Relaxed surfaces of AgTeBiO2Pb (P4/nmm)

Miller indices refer to the conventional cell with roughly a = 4.0 Å, c = 14.8 Å. A slab's termination, or an adsorbate's site, needn't be the most stable one. Unless it was free, the lattice is the bulk crystal's, which may come from another functional.

A (001) slab (2 Ag, 2 Bi, 4 O, 2 Pb and 2 Te atoms), relaxed in r2SCAN+rVV10:
12
Lattice="4.05 0 0 0 4.05 0 0 0 26.8779" pbc="T T F"
Pb 1.013 1.013 7.214
O 3.038 1.013 8.368
O 1.013 3.038 8.368
Bi 3.038 3.038 9.586
Te 1.013 1.013 11.374
Ag 3.038 1.013 13.439
Ag 1.013 3.038 13.439
Te 3.038 3.038 15.504
Bi 1.013 1.013 17.292
O 3.038 1.013 18.51
O 1.013 3.038 18.51
Pb 3.038 3.038 19.664
